Relaxed point defects in Sn3GeO8 (Immm)

Each is one defect in a periodic cell, named by the atoms that it adds and removes. Nearby atoms may have rearranged, and its site needn't be the most stable one. Unless it was free, the lattice is the bulk crystal's, which may come from another functional.

One interstitial In atom (Ge8InO64Sn24, charge +3), loosely relaxed in r2SCAN:
97
Lattice="6.2383 6.609 -6.6272 6.2383 6.609 6.6272 6.2383 -6.609 -6.6272" pbc="T T T"
Sn 9.334 -3.241 -9.905
O 9.356 -1.286 -9.937
Sn 10.894 -0.011 -9.946
O 12.514 1.247 -9.87
O 9.331 1.275 -9.911
Sn 15.598 3.319 -9.925
Ge 12.517 3.071 -9.841
Sn 9.292 3.233 -9.78
O 11.047 3.276 -8.69
O 13.917 3.356 -8.675
O 7.938 -0.034 -7.903
O 10.816 0.013 -7.872
O 9.338 1.972 -6.653
O 6.335 -4.642 -6.628
Sn 7.788 -3.234 -6.598
O 9.363 -1.942 -6.603
Ge 9.379 0.011 -6.625
Sn 12.47 0.011 -6.618
O 12.51 2.013 -6.637
O 6.258 2.062 -6.63
Sn 10.92 3.285 -6.601
Sn 7.807 3.359 -6.582
Sn 13.996 3.405 -6.609
O 6.234 4.623 -6.604
O 12.424 4.64 -6.629
O 9.386 4.663 -6.628
O 15.608 4.674 -6.639
Sn 6.259 6.58 -6.638
Ge 9.338 6.633 -6.558
Sn 12.488 6.635 -6.559
Ge 15.577 6.562 -6.643
O 7.878 -0.009 -5.413
O 10.812 0.037 -5.381
O 7.892 6.581 -5.358
O 14.149 6.562 -5.373
O 17.059 6.643 -5.391
O 10.803 6.647 -5.345
In 4.681 -1.636 -4.949
O 11.03 3.291 -4.571
O 13.94 3.359 -4.557
O 4.786 -3.605 -4.535
O 7.624 -3.257 -4.513
O 4.77 3.303 -4.526
O 7.686 3.39 -4.544
O 3.26 -1.285 -3.357
O 6.079 -1.159 -3.379
Sn 9.345 3.307 -3.356
Ge 12.494 3.307 -3.358
O 9.366 -1.292 -3.318
Sn 7.807 -0.008 -3.332
Sn 10.917 0.036 -3.325
O 9.339 1.313 -3.324
O 12.516 1.343 -3.339
O 6.357 1.477 -3.279
Ge 6.255 3.384 -3.275
O 6.218 5.268 -3.273
O 9.409 5.3 -3.287
O 12.446 5.279 -3.295
Sn 7.835 6.53 -3.307
Sn 14.02 6.586 -3.335
Sn 10.909 6.655 -3.314
O 9.319 7.926 -3.279
O 12.49 7.971 -3.265
Ge 12.452 9.931 -3.292
Sn 4.707 0.426 -3.044
O 11.032 3.264 -2.158
O 4.771 3.219 -2.045
O 7.734 3.4 -2.032
O 13.894 3.375 -2.043
O 11.014 9.931 -2.045
O 13.89 9.976 -2.013
O 7.861 -0.062 -1.258
O 1.7 -0.04 -1.246
O 10.822 0.103 -1.246
O 7.913 6.583 -1.241
O 10.788 6.662 -1.227
O 4.563 0.076 -1.131
Sn 10.891 2.927 -0.242
Sn 12.538 6.713 -0.133
Ge 9.316 6.859 -0.076
O 9.318 8.689 -0.05
O 9.244 1.867 -0.018
O 6.257 2.02 0.037
Sn 4.677 3.294 0.034
Sn 7.788 3.345 0.043
O 6.226 4.624 0.026
Sn 10.933 9.957 0.03
O 3.078 1.987 0.053
O 9.513 4.512 0.097
O 12.333 4.619 0.074
O 7.967 6.59 1.224
O 10.81 6.939 1.245
O 4.779 3.295 2.092
O 7.718 3.342 2.122
O 6.229 5.273 3.31
Sn 7.806 6.563 3.31
O 9.256 7.978 3.334

One interstitial In atom (Ge8InO64Sn24, charge +1), loosely relaxed in r2SCAN:
97
Lattice="6.2383 6.609 -6.6272 6.2383 6.609 6.6272 6.2383 -6.609 -6.6272" pbc="T T T"
Sn 10.869 0.063 -9.957
O 12.478 1.355 -9.962
O 9.354 -1.303 -9.889
Ge 12.477 3.231 -9.922
Sn 9.372 3.264 -9.902
O 11.011 3.214 -8.671
O 13.944 3.216 -8.671
O 10.813 -0.001 -7.886
O 7.881 0.051 -7.872
O 9.413 4.698 -6.783
O 15.541 4.698 -6.785
Sn 7.836 3.337 -6.714
O 12.477 4.572 -6.66
O 6.239 -4.604 -6.562
Sn 7.777 -3.297 -6.608
O 6.238 -1.976 -6.61
O 9.29 -1.908 -6.556
Sn 6.238 0.041 -6.601
Ge 9.355 0.018 -6.643
Sn 12.477 0.002 -6.635
O 9.36 1.959 -6.642
O 12.477 1.99 -6.591
Sn 10.918 3.285 -6.613
Sn 14.036 3.286 -6.613
O 6.238 4.619 -6.618
O 6.239 2.058 -6.523
Sn 12.477 6.532 -6.514
O 7.932 -0.027 -5.41
O 10.816 -0.025 -5.389
O 7.915 6.569 -5.39
O 10.798 6.568 -5.375
O 14.156 6.566 -5.376
O 17.039 6.57 -5.39
O 4.574 3.519 -4.705
O 7.902 3.52 -4.705
O 11.029 3.309 -4.55
O 4.764 -3.302 -4.537
O 7.713 -3.3 -4.537
O 13.925 3.31 -4.55
Ge 6.238 3.688 -3.898
O 6.239 0.955 -3.663
Sn 4.641 -0.222 -3.382
Sn 7.836 -0.223 -3.383
O 3.179 1.263 -3.369
O 9.296 1.263 -3.37
O 6.238 5.439 -3.426
O 12.478 7.94 -3.371
Sn 10.917 0.037 -3.322
O 12.477 1.357 -3.339
Sn 9.409 3.283 -3.277
Ge 12.477 3.297 -3.305
Sn 15.545 3.283 -3.276
O 12.477 5.244 -3.326
O 9.364 5.306 -3.261
Sn 10.93 6.58 -3.288
Sn 14.025 6.579 -3.288
Sn 7.847 6.67 -3.329
O 9.407 7.906 -3.343
O 15.546 7.906 -3.343
Sn 9.344 9.873 -3.275
Ge 12.477 9.922 -3.285
O 6.238 -1.52 -3.248
O 9.435 -1.361 -3.246
O 11.039 9.862 -2.077
O 13.915 9.863 -2.077
In 6.242 2.129 -2.015
O 11.058 3.274 -2.048
O 13.896 3.276 -2.048
O 4.469 3.271 -1.831
O 8.012 3.274 -1.83
O 1.672 0.067 -1.252
O 10.804 0.069 -1.252
O 4.684 0.164 -1.291
O 7.79 0.167 -1.292
O 7.902 6.606 -1.259
O 10.834 6.662 -1.245
Sn 10.88 9.946 -0.086
Ge 3.118 0.041 -0.004
Ge 9.359 0.042 -0.003
Sn 12.477 0.018 -0.002
Sn 10.938 3.31 0.019
O 6.238 4.597 -0.01
Ge 9.361 6.628 -0.015
O 9.355 8.569 -0.015
O 6.239 2.028 0.076
O 9.427 4.701 0.073
O 3.098 1.962 0.152
O 9.377 1.963 0.153
Sn 4.591 3.41 0.165
Sn 7.885 3.413 0.166
O 7.9 6.583 1.239
O 10.784 6.583 1.217
O 4.791 3.329 2.135
O 7.686 3.331 2.136
Sn 7.798 6.645 3.305
O 9.281 5.248 3.382
O 6.238 5.282 3.361

One interstitial In atom (Ge8InO64Sn24, charge +2, atomic moments summing to 0.9 μB), loosely relaxed in r2SCAN:
97
Lattice="6.2383 6.609 -6.6272 6.2383 6.609 6.6272 6.2383 -6.609 -6.6272" pbc="T T T"
Sn 10.867 0.078 -9.951
O 12.477 1.355 -9.957
Sn 9.315 -3.329 -9.888
O 9.371 -1.311 -9.896
Ge 12.477 3.243 -9.926
Sn 9.365 3.272 -9.899
O 11.017 3.241 -8.675
O 13.938 3.242 -8.675
O 7.887 0.04 -7.878
O 10.816 0.011 -7.885
Ge 9.358 0.022 -6.651
Sn 7.82 3.336 -6.706
O 9.398 4.692 -6.743
O 15.556 4.692 -6.744
O 6.239 -4.601 -6.579
Sn 7.778 -3.297 -6.607
O 6.238 -1.979 -6.612
O 9.302 -1.915 -6.606
Sn 6.238 0.034 -6.624
Sn 12.477 0.011 -6.627
O 6.239 2.048 -6.554
O 9.347 1.966 -6.637
O 12.477 1.993 -6.593
Sn 10.913 3.277 -6.611
Sn 14.041 3.277 -6.611
O 6.239 4.625 -6.593
O 12.477 4.556 -6.64
Sn 12.477 6.498 -6.441
O 7.93 -0.034 -5.426
O 10.806 -0.017 -5.389
O 7.911 6.597 -5.385
O 10.775 6.571 -5.368
O 14.179 6.569 -5.368
O 17.043 6.597 -5.385
O 7.836 3.45 -4.656
O 4.641 3.45 -4.656
O 4.76 -3.309 -4.54
O 7.717 -3.308 -4.54
O 11.014 3.3 -4.547
O 13.939 3.3 -4.546
Ge 6.238 3.705 -3.831
O 6.239 1.034 -3.7
Sn 4.644 -0.208 -3.413
Sn 7.833 -0.208 -3.413
O 12.477 5.243 -3.354
O 6.239 5.429 -3.39
O 12.477 7.933 -3.37
O 6.239 -1.49 -3.293
Sn 10.918 0.033 -3.321
O 3.185 1.266 -3.343
O 9.292 1.266 -3.343
O 12.477 1.359 -3.331
Sn 9.4 3.28 -3.26
Ge 12.477 3.293 -3.312
O 9.345 5.298 -3.267
Sn 10.923 6.574 -3.283
Sn 14.031 6.574 -3.283
Sn 7.849 6.687 -3.323
O 9.412 7.912 -3.331
O 15.542 7.912 -3.331
Sn 9.351 9.881 -3.272
Ge 12.477 9.92 -3.293
O 9.425 -1.351 -3.25
O 11.043 9.881 -2.076
O 13.912 9.881 -2.076
O 11.051 3.286 -2.048
O 13.903 3.287 -2.047
In 6.239 1.929 -1.91
O 4.623 3.294 -1.91
O 7.855 3.294 -1.91
O 4.723 0.159 -1.291
O 7.754 0.159 -1.29
O 7.898 6.619 -1.258
O 10.828 6.651 -1.251
O 1.675 0.055 -1.249
O 10.801 0.055 -1.249
Sn 10.896 9.945 -0.079
Ge 3.11 0.041 -0.002
Ge 9.367 0.041 -0.002
Sn 12.477 0.022 -0.003
Sn 10.937 3.312 0.02
O 6.239 4.612 0.001
O 9.414 4.694 0.02
Ge 9.357 6.631 -0.024
O 9.368 8.575 -0.01
O 3.122 1.976 0.077
O 9.355 1.976 0.078
Sn 4.607 3.424 0.149
Sn 7.87 3.424 0.149
O 6.239 2.02 0.155
O 7.91 6.591 1.238
O 10.785 6.574 1.201
O 4.784 3.335 2.128
O 7.693 3.336 2.128
O 6.239 5.286 3.348
Sn 7.798 6.642 3.306
O 9.291 5.258 3.379
